Relaxed structures from a DFT study of BO adsorbed on Al/Ir-terminated IrAl(110)

They can include metastable forms and reference structures, such as a clean host or a free molecule. Learned potentials proposed many of the starting structures, and made any amorphous part.

A slab (Al32BIr32O), relaxed in rev-vdW-DF2 with the first 32 atoms held:
66
Lattice="10.4141 0 0 -3.4714 9.8185 0 0 0 22.5" pbc="T T F"
Ir 0.868 1.227 6
Al 3.471 1.227 6
Ir 6.075 1.227 6
Al 8.678 1.227 6
Al 0 3.682 6
Ir 2.603 3.682 6
Al 5.207 3.682 6
Ir 7.81 3.682 6
Ir -0.868 6.136 6
Al 1.736 6.136 6
Ir 4.339 6.136 6
Al 6.943 6.136 6
Al -1.736 8.591 6
Ir 0.868 8.591 6
Al 3.471 8.591 6
Ir 6.075 8.591 6
Al 0 0 8.126
Ir 2.603 0 8.126
Al 5.207 0 8.126
Ir 7.81 0 8.126
Ir -0.868 2.455 8.126
Al 1.736 2.455 8.126
Ir 4.339 2.455 8.126
Al 6.943 2.455 8.126
Al -1.736 4.909 8.126
Ir 0.868 4.909 8.126
Al 3.471 4.909 8.126
Ir 6.075 4.909 8.126
Ir -2.603 7.364 8.126
Al 0 7.364 8.126
Ir 2.603 7.364 8.126
Al 5.207 7.364 8.126
Ir 0.866 1.224 10.197
Ir 6.048 1.249 10.219
Ir 2.63 3.661 10.205
Ir 7.81 3.676 10.208
Ir -0.867 6.139 10.193
Ir 4.337 6.137 10.2
Ir 0.864 8.589 10.2
Ir 6.075 8.591 10.192
Al 3.458 1.211 10.273
Al 8.671 1.234 10.285
Al 0.01 3.687 10.254
Al 5.221 3.684 10.293
Al 1.738 6.134 10.274
Al 6.948 6.141 10.27
Al -1.742 8.586 10.264
Al 3.469 8.6 10.258
Ir -0.827 2.482 12.274
Ir 0.859 4.91 12.264
Ir 6.095 4.932 12.269
Ir -2.602 7.372 12.279
Ir 2.609 7.388 12.273
Ir -0.892 9.79 12.271
Ir 4.32 9.816 12.262
Ir 4.278 2.522 12.38
Al 5.198 0.033 12.461
Al 10.391 0.003 12.514
Al 1.731 2.46 12.54
Al -1.724 4.93 12.523
Al 3.442 4.954 12.5
Al 0.001 7.35 12.527
Al 5.216 7.377 12.526
Al 7.139 2.452 12.835
B 5.263 2.536 14.075
O 6.391 2.518 14.668

A slab (Al32BIr32O), relaxed in rev-vdW-DF2 with the first 32 atoms held:
66
Lattice="10.4141 0 0 -3.4714 9.8185 0 0 0 22.5" pbc="T T F"
Ir 0.868 1.227 6
Al 3.471 1.227 6
Ir 6.075 1.227 6
Al 8.678 1.227 6
Al 0 3.682 6
Ir 2.603 3.682 6
Al 5.207 3.682 6
Ir 7.81 3.682 6
Ir -0.868 6.136 6
Al 1.736 6.136 6
Ir 4.339 6.136 6
Al 6.943 6.136 6
Al -1.736 8.591 6
Ir 0.868 8.591 6
Al 3.471 8.591 6
Ir 6.075 8.591 6
Al 0 0 8.126
Ir 2.603 0 8.126
Al 5.207 0 8.126
Ir 7.81 0 8.126
Ir -0.868 2.455 8.126
Al 1.736 2.455 8.126
Ir 4.339 2.455 8.126
Al 6.943 2.455 8.126
Al -1.736 4.909 8.126
Ir 0.868 4.909 8.126
Al 3.471 4.909 8.126
Ir 6.075 4.909 8.126
Ir -2.603 7.364 8.126
Al 0 7.364 8.126
Ir 2.603 7.364 8.126
Al 5.207 7.364 8.126
Ir 0.866 1.227 10.2
Ir 6.076 1.229 10.193
Ir 2.603 3.682 10.192
Ir 7.807 3.679 10.2
Ir 4.338 6.133 10.197
Ir -0.895 6.158 10.219
Ir 0.867 8.585 10.208
Ir 6.101 8.57 10.205
Al 3.477 1.231 10.271
Al 8.681 1.224 10.274
Al -0.002 3.691 10.258
Al 5.201 3.676 10.264
Al 1.728 6.143 10.285
Al 6.93 6.119 10.272
Al -1.722 8.592 10.293
Al 3.481 8.596 10.254
Ir 2.624 0.022 12.269
Ir 7.801 0.001 12.264
Ir -0.862 2.477 12.273
Ir 4.341 2.463 12.28
Ir 0.849 4.907 12.262
Ir 6.05 4.881 12.271
Ir 2.644 7.39 12.273
Ir 7.749 7.428 12.38
Al 5.219 0.021 12.523
Al 10.386 0.043 12.5
Al 6.944 2.44 12.527
Al 1.745 2.467 12.526
Al -1.745 4.941 12.461
Al 3.448 4.911 12.513
Al 5.202 7.369 12.54
Al 0.195 7.361 12.834
B -1.681 7.441 14.075
O -0.552 7.426 14.666

A slab (Al32BIr32O), relaxed in rev-vdW-DF2 with the first 32 atoms held:
66
Lattice="10.4141 0 0 -3.4714 9.8185 0 0 0 22.5" pbc="T T F"
Ir 0.868 1.227 6
Al 3.471 1.227 6
Ir 6.075 1.227 6
Al 8.678 1.227 6
Al 0 3.682 6
Ir 2.603 3.682 6
Al 5.207 3.682 6
Ir 7.81 3.682 6
Ir -0.868 6.136 6
Al 1.736 6.136 6
Ir 4.339 6.136 6
Al 6.943 6.136 6
Al -1.736 8.591 6
Ir 0.868 8.591 6
Al 3.471 8.591 6
Ir 6.075 8.591 6
Al 0 0 8.126
Ir 2.603 0 8.126
Al 5.207 0 8.126
Ir 7.81 0 8.126
Ir -0.868 2.455 8.126
Al 1.736 2.455 8.126
Ir 4.339 2.455 8.126
Al 6.943 2.455 8.126
Al -1.736 4.909 8.126
Ir 0.868 4.909 8.126
Al 3.471 4.909 8.126
Ir 6.075 4.909 8.126
Ir -2.603 7.364 8.126
Al 0 7.364 8.126
Ir 2.603 7.364 8.126
Al 5.207 7.364 8.126
Ir 0.864 1.222 10.194
Al 3.475 1.224 10.246
Ir 6.072 1.232 10.199
Al -0.007 3.678 10.248
Ir 2.604 3.682 10.196
Ir 7.805 3.683 10.199
Ir -0.868 6.134 10.205
Ir 4.339 6.136 10.196
Al 6.947 6.134 10.246
Ir 0.87 8.592 10.205
Al 3.473 8.599 10.248
Ir 6.078 8.596 10.194
Al 8.669 1.234 10.274
Al 5.207 3.682 10.282
Al 1.718 6.149 10.34
Al -1.714 8.576 10.305
Ir 2.536 0.02 12.333
Ir 4.319 2.4 12.269
Ir -0.877 2.485 12.268
Ir 0.905 4.806 12.313
Ir 6.12 4.947 12.269
Ir 2.713 7.363 12.313
Ir 7.769 7.421 12.333
Ir 4.307 9.817 12.268
Al 10.339 0.053 12.485
Al 6.931 2.463 12.479
Al 3.519 4.876 12.466
Al -1.654 5.02 12.518
Al 1.659 9.705 12.518
Al 1.727 2.423 12.585
Al 5.234 7.383 12.585
B -1.185 8.201 13.635
Al 0.843 6.767 13.725
O -0.429 7.666 14.582

A slab (Al32BIr32O), relaxed in rev-vdW-DF2 with the first 32 atoms held:
66
Lattice="10.4141 0 0 -3.4714 9.8185 0 0 0 22.5" pbc="T T F"
Ir 0.868 1.227 6
Al 3.471 1.227 6
Ir 6.075 1.227 6
Al 8.678 1.227 6
Al 0 3.682 6
Ir 2.603 3.682 6
Al 5.207 3.682 6
Ir 7.81 3.682 6
Ir -0.868 6.136 6
Al 1.736 6.136 6
Ir 4.339 6.136 6
Al 6.943 6.136 6
Al -1.736 8.591 6
Ir 0.868 8.591 6
Al 3.471 8.591 6
Ir 6.075 8.591 6
Al 0 0 8.126
Ir 2.603 0 8.126
Al 5.207 0 8.126
Ir 7.81 0 8.126
Ir -0.868 2.455 8.126
Al 1.736 2.455 8.126
Ir 4.339 2.455 8.126
Al 6.943 2.455 8.126
Al -1.736 4.909 8.126
Ir 0.868 4.909 8.126
Al 3.471 4.909 8.126
Ir 6.075 4.909 8.126
Ir -2.603 7.364 8.126
Al 0 7.364 8.126
Ir 2.603 7.364 8.126
Al 5.207 7.364 8.126
Ir 0.87 1.225 10.194
Ir 6.075 1.23 10.202
Ir 2.603 3.679 10.202
Ir 7.808 3.684 10.194
Ir -0.871 6.135 10.202
Ir 4.307 6.159 10.209
Ir 0.9 8.568 10.209
Ir 6.077 8.592 10.202
Al 3.475 1.219 10.273
Al 8.684 1.236 10.27
Al -0.006 3.673 10.27
Al 5.204 3.69 10.273
Al 1.721 6.115 10.282
Al 6.934 6.137 10.273
Al -1.727 8.59 10.273
Al 3.486 8.612 10.282
Ir 7.834 0.033 12.276
Ir -0.868 2.455 12.282
Ir 4.339 2.455 12.278
Ir 0.845 4.877 12.276
Ir 6.068 4.914 12.269
Ir -2.603 7.364 12.278
Ir -0.861 9.814 12.269
Ir 2.603 7.365 12.373
Al 0.018 0.01 12.537
Al 5.204 0.001 12.516
Al 1.733 2.434 12.537
Al 6.946 2.475 12.537
Al 3.474 4.909 12.515
Al 8.66 4.9 12.537
Al -0.001 7.366 12.516
Al 5.209 7.361 12.515
B 2.624 7.362 14.393
O 2.639 7.361 15.619

A slab (Al32BIr32O), relaxed in rev-vdW-DF2 with the first 32 atoms held:
66
Lattice="10.4141 0 0 -3.4714 9.8185 0 0 0 22.5" pbc="T T F"
Ir 0.868 1.227 6
Al 3.471 1.227 6
Ir 6.075 1.227 6
Al 8.678 1.227 6
Al 0 3.682 6
Ir 2.603 3.682 6
Al 5.207 3.682 6
Ir 7.81 3.682 6
Ir -0.868 6.136 6
Al 1.736 6.136 6
Ir 4.339 6.136 6
Al 6.943 6.136 6
Al -1.736 8.591 6
Ir 0.868 8.591 6
Al 3.471 8.591 6
Ir 6.075 8.591 6
Al 0 0 8.126
Ir 2.603 0 8.126
Al 5.207 0 8.126
Ir 7.81 0 8.126
Ir -0.868 2.455 8.126
Al 1.736 2.455 8.126
Ir 4.339 2.455 8.126
Al 6.943 2.455 8.126
Al -1.736 4.909 8.126
Ir 0.868 4.909 8.126
Al 3.471 4.909 8.126
Ir 6.075 4.909 8.126
Ir -2.603 7.364 8.126
Al 0 7.364 8.126
Ir 2.603 7.364 8.126
Al 5.207 7.364 8.126
Ir 0.87 1.228 10.202
Ir 6.103 1.208 10.209
Ir 2.605 3.681 10.194
Ir 7.811 3.684 10.201
Ir -0.87 6.138 10.193
Ir 4.339 6.134 10.202
Ir 0.866 8.59 10.201
Ir 6.041 8.615 10.209
Al 3.478 1.227 10.272
Al 8.692 1.247 10.282
Al 0.006 3.69 10.27
Al 5.21 3.676 10.272
Al 1.73 6.129 10.27
Al 6.939 6.145 10.273
Al -1.745 8.592 10.273
Al 3.458 8.572 10.282
Ir 4.351 2.447 12.266
Ir -0.844 2.485 12.276
Ir 0.87 4.908 12.281
Ir 6.076 4.908 12.277
Ir 2.582 7.331 12.276
Ir -2.605 7.365 12.27
Ir -0.867 9.817 12.277
Ir 4.356 9.806 12.371
Al 5.207 0 12.51
Al 1.756 2.462 12.535
Al 6.943 2.455 12.51
Al -1.731 4.927 12.536
Al 3.471 4.888 12.535
Al -0.015 7.353 12.536
Al 5.214 7.36 12.522
Al -3.465 9.813 12.522
B 7.503 0.211 14.353
O 7.269 0.371 15.546
